Relaxed structures: amorphous B57P24Ca19 oxide

A learned potential made each cell by melting and quenching, and DFT then relaxed it at 0 K.

A cell of the glass, with its volume free (B21Ca7O61P9), relaxed in r2SCAN+rVV10:
98
Lattice="10.6067 0 0 0 10.6067 0 0 0 10.6067" pbc="T T T"
O 7.178 4.071 0.093
B 3.845 7.827 0.105
O 5.344 7.968 0.268
O 7.237 6.594 0.419
O 10.271 7.515 0.383
P 7.963 5.233 0.619
O 7.177 0.804 0.807
O 9.876 2.848 1.032
O 0.735 5.344 1.049
O 2.454 2.538 1.063
Ca 2.981 4.776 1.282
O 3.322 8.347 1.35
B 9.98 7.917 1.671
O 8.677 8.358 1.9
O 2.941 0.279 1.952
O 8.433 5.093 2.029
Ca 5.339 10.126 1.994
Ca 7.815 2.418 2.107
P 2.465 1.653 2.277
O 4.858 3.991 2.534
B 3.502 7.78 2.563
O 0.266 7.87 2.656
O 9.347 0.786 2.816
O 3.092 6.509 2.818
O 1.034 1.737 2.948
O 5.702 1.646 3.021
Ca 10.403 4.305 3.03
P 4.811 2.788 3.404
P 8.159 8.489 3.379
O 6.903 9.257 3.423
O 3.306 2.229 3.47
O 4.21 8.493 3.511
P 10.595 0.689 3.573
O 1.906 4.674 3.564
O 0.778 9.988 3.574
B 2.606 5.745 3.905
O 8 7.022 3.918
B 0.156 8.677 3.862
O 8.35 3.156 4.168
O 5.658 6.734 4.213
O 9.329 9.014 4.205
B 6.924 6.286 4.389
B 5.053 7.931 4.453
O 4.95 3.179 4.915
O 0.797 7.998 4.923
O 10.446 1.177 5.041
O 7.138 5.135 5.067
O 2.924 6.153 5.189
P 8.352 4.111 5.335
O 9.695 4.852 5.325
O 5.189 8.619 5.605
B 0.314 7.387 5.998
O 4.939 1.111 6.13
B 4.731 2.44 6.059
B 0.351 0.586 6.2
O 1.635 0.229 6.293
B 2.191 5.749 6.267
O 9.697 7.814 6.546
O 0.973 6.327 6.588
B 6.016 8.911 6.626
O 8.069 3.573 6.729
O 7.253 8.243 6.741
O 2.472 4.573 6.954
B 4.632 0.245 7.173
O 10.05 0.439 7.221
O 4.434 3.162 7.189
O 2.427 8.858 7.411
P 8.474 7.589 7.463
O 5.574 9.877 7.461
B 2.194 10.273 7.505
B 3.587 4.161 7.635
Ca 10.191 4.662 7.677
O 8.273 6.156 7.772
O 3.464 0.374 7.866
O 3.603 6.895 8.058
B 3.088 8.132 8.357
B 10.526 0.126 8.474
Ca 6.523 3.954 8.486
O 8.786 8.428 8.715
O 1.253 10.577 8.682
O 3.985 4.648 8.839
O 6.588 1.779 9.072
B 4.142 6.081 9.137
O 10.535 2.932 9.206
O 0.693 6.072 9.19
B 8.521 9.705 9.234
O 5.655 6.217 9.269
O 7.226 9.966 9.465
O 9.589 10.516 9.465
O 3.282 8.649 9.631
P 6.501 0.667 10.07
Ca 2.909 0.249 10.202
O 9.241 5.368 10.266
B 6.064 6.952 10.347
O 5.068 0.247 10.381
B 10.211 2.865 10.424
O 3.573 6.417 10.434
P 0.068 6.072 10.525

A cell of the glass, with its volume free (B21Ca7O61P9), relaxed in r2SCAN+rVV10:
98
Lattice="10.7267 0 0 0 10.7267 0 0 0 10.7267" pbc="T T T"
B 8.41 5.393 0.001
B 2.316 3.633 0.071
O 8.257 8.073 0.077
P 8.841 0.839 0.21
O 7.053 5.223 0.225
O 1.771 0.01 0.448
P 5.991 0.086 0.369
O 7.627 10.629 0.401
O 10.075 10.631 0.412
O 3.576 7.336 0.454
O 3.137 2.937 0.83
O 5.643 1.462 0.875
B 0.573 0.26 0.997
O 8.82 2.038 1.048
O 9.283 5.056 0.963
O 5.552 9.634 1.143
O 4.944 5.648 1.34
B 4.328 6.909 1.48
O 10.722 6.878 1.62
P 6.429 5.26 1.692
B 10.068 5.689 1.947
O 0.469 1.069 2.097
Ca 7.463 8.718 2.144
O 6.443 3.89 2.303
O 7.099 6.359 2.474
B 10.45 7.91 2.502
O 0.681 8.965 2.597
Ca 4.454 2.515 2.658
O 4.48 7.578 2.651
Ca 8.87 3.208 2.96
O 10.06 5.127 3.145
O 7.586 0.005 3.175
O 9.346 7.988 3.239
P 0.976 1.339 3.532
O 2.423 1.692 3.635
B 5.281 7.448 3.762
B 0.946 9.34 3.871
O 6.035 8.515 4.143
O 5.424 1.023 4.16
O 10.673 2.218 4.167
O 0.821 10.668 4.291
P 6.832 0.516 4.357
O 5.353 6.283 4.506
Ca 8.665 6.199 4.59
O 7.795 1.729 4.843
O 1.318 8.468 4.838
O 7.979 4.076 4.936
O 4.24 3.339 5.02
B 7.42 3.003 5.418
B 6.46 8.843 5.531
B 4.648 5.948 5.598
O 6.852 10.268 5.569
O 3.274 9.476 5.749
Ca 3.335 1.24 5.819
O 3.405 6.464 5.773
O 7.622 8.01 5.873
B 2.201 8.617 5.856
Ca 9.918 0.926 6.016
O 6.368 2.882 6.314
P 4.965 3.546 6.329
O 5.216 5.075 6.527
O 9.719 6.996 6.515
O 5.389 8.581 6.473
O 9.514 9.564 6.624
B 4.374 9.435 6.676
O 1.335 1.397 6.804
P 8.904 8.214 6.766
B 2.786 6.707 6.979
O 2.061 7.857 7.011
O 8.889 2.425 7.321
O 4.238 2.885 7.476
O 4.301 10.416 7.603
B 1.179 1.869 8.033
O 3.015 5.888 8.025
O 0.86 3.19 8.335
O 8.271 8.143 8.279
P 8.509 2.601 8.748
O 7.136 2.993 9.135
B 2.352 5.497 9.143
B 4.371 10.315 9.071
O 1.146 1.04 9.169
O 8.851 1.138 9.4
B 0.231 3.428 9.538
O 9.56 3.491 9.529
O 8.774 6.02 9.525
O 1.17 6.091 9.526
O 10.397 7.955 9.479
O 4.152 8.984 9.545
O 5.717 0.071 9.555
O 3.442 0.608 9.592
B 0.943 7.433 9.648
P 8.906 7.573 9.582
Ca 4.862 2.668 9.72
O 2.926 4.484 9.85
B 2.131 0.518 9.94
O 1.913 8.34 9.865
B 3.248 8.259 10.215
O 0.91 3.525 10.717

A cell of the glass, with its volume free (B21Ca7O61P9), relaxed in r2SCAN+rVV10:
98
Lattice="10.4266 0 0 0 10.4266 0 0 0 10.4266" pbc="T T T"
B 0.143 2.522 0.038
B 3.508 9.798 0.143
O 6.83 2.099 0.355
O 9.202 2.723 0.423
O 0.966 3.7 0.366
O 8.868 5.756 0.375
P 8.179 1.554 0.592
O 0.614 1.301 0.699
O 3.29 4.396 0.666
B 2.253 3.513 0.793
Ca 4.8 1.823 0.949
P 5.823 6.267 0.997
O 2.959 9.258 1.294
O 6.535 7.583 1.38
O 2.548 2.366 1.513
B 3.225 5.526 1.467
O 4.327 6.418 1.455
B 1.528 1.435 1.691
O 6.373 5.071 1.914
Ca 10.399 5.506 1.997
O 8.373 1.051 2.109
O 2.205 5.766 2.272
B 8.391 10.099 2.375
O 9.545 9.397 2.517
B 3.495 9.697 2.52
O 4.419 0.214 2.594
O 7.162 9.537 2.571
B 6.98 8.065 2.738
O 1.54 0.724 2.817
O 5.97 2.801 2.933
B 9.467 8.069 3.038
O 8.233 7.458 3.099
P 5.898 4.265 3.226
O 0.146 7.388 3.36
O 5.891 7.723 3.614
O 2.998 8.962 3.647
O 4.606 4.778 3.715
O 9.551 4.677 3.933
B 0.871 0.729 4.009
Ca 6.122 0.684 3.984
Ca 3.343 6.563 4.134
O 10.334 1.632 4.258
O 7.028 4.662 4.283
B 2.146 9.194 4.686
P 8.441 4.234 4.827
B 5.779 8.008 4.939
O 1.28 10.209 4.911
O 8.338 2.722 5.059
O 4.319 0.712 5.28
B 9.432 1.708 5.358
Ca 10.33 6.668 5.503
O 6.395 9.108 5.476
O 8.703 0.49 5.621
O 2.092 8.148 5.621
O 4.931 7.225 5.661
O 9.256 8.494 5.819
O 2.085 5.512 6.03
O 8.634 5.034 6.137
O 10.199 2.173 6.55
P 9.03 9.731 6.631
P 4.488 0.848 6.741
B 6.391 9.208 6.927
B 2.397 8.011 6.977
O 4.897 2.259 7.187
B 4.854 7.282 7.164
P 2.112 4.757 7.321
O 5.53 10.352 7.364
O 3.117 0.524 7.463
O 2.973 3.561 7.469
O 0.596 4.264 7.485
O 3.59 8.025 7.52
O 7.709 9.591 7.458
B 8.18 4.917 7.636
O 5.992 8.034 7.644
O 10.111 10.11 7.589
O 6.848 4.985 7.74
O 4.699 5.961 7.666
P 10.118 3.011 7.789
O 1.264 7.723 7.794
O 8.759 3.596 8.101
B 4.2 2.997 8.24
B 5.557 5.043 8.198
O 9.002 6.031 8.247
O 2.18 5.668 8.591
B 1.321 6.739 8.729
B 3.065 0.84 8.808
O 4.985 3.941 8.844
O 0.262 2.239 8.977
O 3.582 2.031 9.238
P 9.24 6.625 9.66
O 8.825 8.07 9.725
Ca 6.713 9.025 9.659
Ca 0.068 9.785 9.699
O 2.512 10.328 9.667
O 0.454 6.739 9.79
O 6.019 6.082 9.988
O 8.493 0.32 10.191
O 4.782 10.037 10.312

A cell of the glass, with its volume free (B21Ca7O61P9), relaxed in r2SCAN+rVV10:
98
Lattice="10.6207 0 0 0 10.6207 0 0 0 10.6207" pbc="T T T"
P 0.293 9.75 0.28
O 3.939 0.3 0.393
B 2.566 0.64 0.372
O 10.16 0.405 0.473
O 1.837 10.021 0.461
O 3.344 7.255 0.634
O 5.699 4.241 0.967
O 10.58 8.517 1.036
Ca 9.896 6.411 1.11
O 2.792 4.003 1.229
O 2.247 1.714 1.298
B 3.13 2.729 1.57
O 10.004 3.876 1.569
O 7.853 7.436 1.736
O 5.422 6.818 1.783
P 3.926 7.503 1.989
O 4.35 2.508 2.215
O 4.324 8.987 2.213
P 5.528 3.575 2.268
P 6.704 7.199 2.628
O 6.833 2.877 2.687
P 10.014 4.071 3.058
O 3.285 6.874 3.177
O 5.783 0.041 3.369
O 9.789 5.537 3.359
B 5.04 9.37 3.422
O 5.121 4.496 3.477
O 0.831 3.772 3.65
O 7.045 6.007 3.567
O 6.204 8.326 3.561
O 9.05 3.121 3.791
B 7.586 2.954 3.965
O 1.139 1.482 4.16
B 1.456 2.793 4.416
B 6.205 5.018 4.379
O 7.502 1.541 4.513
O 4.195 9.421 4.544
P 6.258 0.69 4.665
O 7.048 3.972 4.832
O 10.235 10.425 4.934
Ca 3.167 5.471 5.015
B 0.314 0.902 5.072
O 10.516 8.049 5.078
O 5.137 1.612 5.221
Ca 8.833 6.532 5.154
O 2.36 3.274 5.293
B 3.478 8.547 5.274
O 5.548 5.791 5.416
O 2.133 8.615 5.375
B 1.144 7.639 5.505
O 8.473 8.894 5.541
B 9.909 9.238 5.658
B 5.449 7.086 5.834
B 7.185 9.005 5.81
O 6.508 10.233 5.756
O 1.312 6.387 5.958
O 4.149 7.525 5.955
O 0.256 1.747 6.228
O 6.547 7.829 6.173
B 5.337 2.556 6.251
O 4.404 3.499 6.44
B 3.005 3.194 6.629
O 8.629 2.249 6.963
O 6.319 2.386 7.143
O 10.295 9.249 7.074
O 2.805 1.87 7.223
O 8.942 5.902 7.249
O 2.496 4.309 7.422
P 10.055 1.955 7.488
B 7.472 2.075 7.707
Ca 0.465 5.394 8.019
O 2.885 10.136 7.995
B 10.395 9.914 8.204
O 10.103 0.674 8.34
O 10.54 3.092 8.317
P 3.075 0.939 8.386
B 3.196 4.981 8.433
O 3.443 6.281 8.42
P 8.257 6.119 8.611
O 7.97 7.668 8.741
O 6.991 5.34 8.783
O 7.339 9.844 8.788
O 4.564 1.153 8.892
O 7.588 1.568 8.957
B 6.894 8.516 9.019
Ca 3.4 8.365 9.267
O 0.225 9.29 9.344
B 7.061 0.386 9.418
O 5.672 8.144 9.382
O 2.185 1.335 9.601
O 3.528 4.274 9.621
O 9.351 5.83 9.639
Ca 5.29 5.859 10.088
B 4.911 0.656 10.179
O 1.266 4.817 10.175
O 6.204 0.446 10.487
B 2.472 4.414 10.548
Ca 0.202 2.541 10.61

A cell of the glass, with its volume free (B21Ca7O61P9), relaxed in r2SCAN+rVV10:
98
Lattice="10.5162 0 0 0 10.5162 0 0 0 10.5162" pbc="T T T"
O 7.529 0.682 0.042
B 0.477 8.979 0.097
P 8.179 1.98 0.349
O 6.79 6.819 0.38
O 1.744 9.794 0.431
B 3.971 6.6 0.712
O 5.879 9.156 0.782
O 3.209 5.494 0.922
O 10.296 8.78 1.257
O 0.923 2.011 1.403
P 6.17 7.778 1.371
O 9.501 6.589 1.664
O 4.711 7.147 1.728
O 9.302 4.279 1.783
B 3.453 4.5 1.822
O 8.363 2.102 1.874
O 2.531 3.569 2.078
B 10.343 7.709 2.127
O 5.533 2.038 2.431
B 1.522 2.769 2.431
O 7.066 4.074 2.44
O 4.689 4.451 2.438
B 9.521 5.472 2.423
O 1.159 7.081 2.372
Ca 6.881 0.099 2.489
B 8.432 3.396 2.584
O 6.891 7.96 2.689
P 5.757 3.419 2.905
O 9.83 8.246 3.482
B 1.652 6.977 3.596
O 1.063 2.602 3.672
O 8.701 0.327 3.83
O 9.58 5.538 3.793
O 8.805 3.261 3.923
O 2.308 5.858 4.054
B 0.253 8.745 4.3
O 5.775 3.582 4.453
Ca 7.948 7.19 4.532
O 1.43 8.04 4.515
B 9.381 4.327 4.612
O 5.924 0.284 4.702
B 1.084 3.141 4.938
O 5.676 8.362 5.107
O 0.132 9.865 5.111
P 9.145 0.013 5.198
B 3.112 5.836 5.171
O 0.086 3.992 5.356
O 3.728 7.08 5.454
B 5.08 7.179 5.519
B 5.581 3.145 5.732
O 8.402 4.931 5.682
O 8.375 9.219 5.683
P 5.443 9.826 5.704
O 2.015 2.801 5.868
O 3.372 4.793 5.914
O 5.929 6.202 5.931
O 4.443 2.716 6.25
O 4.056 9.887 6.244
O 9.146 1.014 6.3
B 3.199 3.441 6.422
O 6.735 3.192 6.584
Ca 2.17 8.813 6.601
P 7.854 4.254 6.943
O 7.592 7.553 7.015
B 7.715 8.965 6.969
O 6.409 9.759 6.99
B 6.567 6.601 7.236
O 8.878 3.504 7.73
Ca 0.677 4.228 7.674
O 1.695 6.664 7.713
O 7.187 5.355 7.809
O 10.387 8.303 7.785
O 2.924 3.548 7.893
Ca 7.586 1.354 8.057
O 5.522 7.132 8.134
O 8.385 9.568 8.124
P 0.556 7.102 8.61
B 9.631 9.238 8.554
O 2.698 9.875 8.601
O 5.421 1.126 8.836
B 3.873 3.873 8.827
O 4.523 5.069 8.797
O 10.052 6 8.782
B 4.688 6.388 8.935
Ca 5.226 9.379 9.144
O 1.454 1.348 9.536
B 4.522 1.655 9.625
O 10.181 9.73 9.656
O 4.204 2.977 9.811
P 2.398 0.097 9.864
O 0.773 3.695 9.949
O 4.087 7.135 9.946
O 0.993 7.714 9.942
O 9.678 1.79 10.234
O 7.63 3.182 10.166
Ca 8.387 5.382 10.296
O 3.697 0.724 10.428
P 0.597 2.322 10.446

A cell of the glass, with its volume free (B23Ca7O64P9), relaxed in r2SCAN+rVV10:
103
Lattice="10.632 0 0 0 10.632 0 0 0 10.632" pbc="T T T"
O 4.09 0.56 0.025
Ca 9.773 7.607 0.126
O 1.341 8.108 0.341
O 10.186 0.305 0.433
O 5.983 2.076 0.477
O 5.72 8.108 0.542
B 4.69 1.554 0.703
O 4.859 4.845 0.716
O 2.498 4.865 0.876
B 1.638 3.831 0.957
O 9.802 5.39 1.082
O 8.019 8.885 1.116
Ca 8.248 0.808 1.344
Ca 3.12 7.215 1.624
O 4.152 1.984 1.888
B 5.001 5.041 2.109
O 1.268 3.358 2.155
P 9.217 5.8 2.411
O 7.745 6.013 2.435
O 8.855 2.734 2.562
O 4.948 6.254 2.624
B 4.947 2.608 2.818
O 9.952 7.138 2.834
O 1.217 1.059 2.873
O 5.191 3.914 2.925
B 0.947 2.383 2.997
Ca 6.455 7.837 3.028
O 2.214 6.023 3.346
B 0.375 0.125 3.434
O 5.339 9.893 3.399
O 3.163 8.557 3.475
O 7.517 0.367 3.603
O 9.673 4.859 3.608
O 0.879 9.489 3.649
O 9.757 0.39 3.8
O 5.533 1.802 3.807
P 9.436 3.306 3.799
O 8.674 8.889 3.758
B 9.617 7.929 3.976
P 6.037 0.368 4.073
O 0.236 2.779 4.136
B 8.635 10.244 4.287
P 2.207 9.141 4.415
P 2.44 5.686 4.748
O 2.772 4.12 4.849
O 2.748 10.497 5.01
O 8.648 3.134 5.062
O 10.103 7.664 5.204
O 3.727 6.321 5.418
O 6.079 0.275 5.634
O 1.219 5.946 5.638
O 1.766 8.315 5.617
O 7.024 7.532 5.721
O 8.408 10.263 5.732
O 6.693 5.168 5.797
B 2.393 0.828 5.926
O 3.151 1.967 5.853
O 4.962 3.519 5.923
B 0.691 7.311 5.928
P 3.458 3.461 6.135
B 6.382 6.468 6.139
B 6.264 3.929 6.166
B 7.204 10.485 6.357
B 8.495 3.243 6.495
O 7.119 3.046 6.706
O 1.352 0.67 6.778
B 4.019 6.6 6.765
O 5.33 6.563 7.145
O 2.991 4.125 7.345
O 0.328 7.388 7.306
O 9.429 3.447 7.363
Ca 8.684 8.264 7.352
O 3.029 6.89 7.632
O 7.129 10.178 7.669
B 1.167 1.267 8.006
B 0.227 6.431 8.295
O 2.178 1.967 8.563
O 10.58 1.071 8.656
O 6.208 1.476 8.737
B 2.656 6.069 8.667
O 4.956 10.023 8.727
B 6.263 0 8.758
O 1.33 5.781 8.863
O 9.657 6.224 8.861
O 9.741 9.358 9.141
O 6.57 3.917 9.356
Ca 9.657 3.942 9.503
O 7.504 7.785 9.506
B 2.331 2.826 9.612
O 3.627 5.715 9.571
Ca 5.9 6.086 9.627
O 1.439 10.119 9.629
P 10.543 10.503 9.685
P 6.766 2.486 9.756
B 4.169 10.094 9.821
O 3.541 3.318 9.967
O 6.886 10.201 10.076
O 8.211 2.235 10.152
O 3.381 9.002 10.171
B 2.013 9.029 10.297
O 1.22 3.17 10.411
B 3.627 4.64 10.601
P 6.996 8.724 10.619
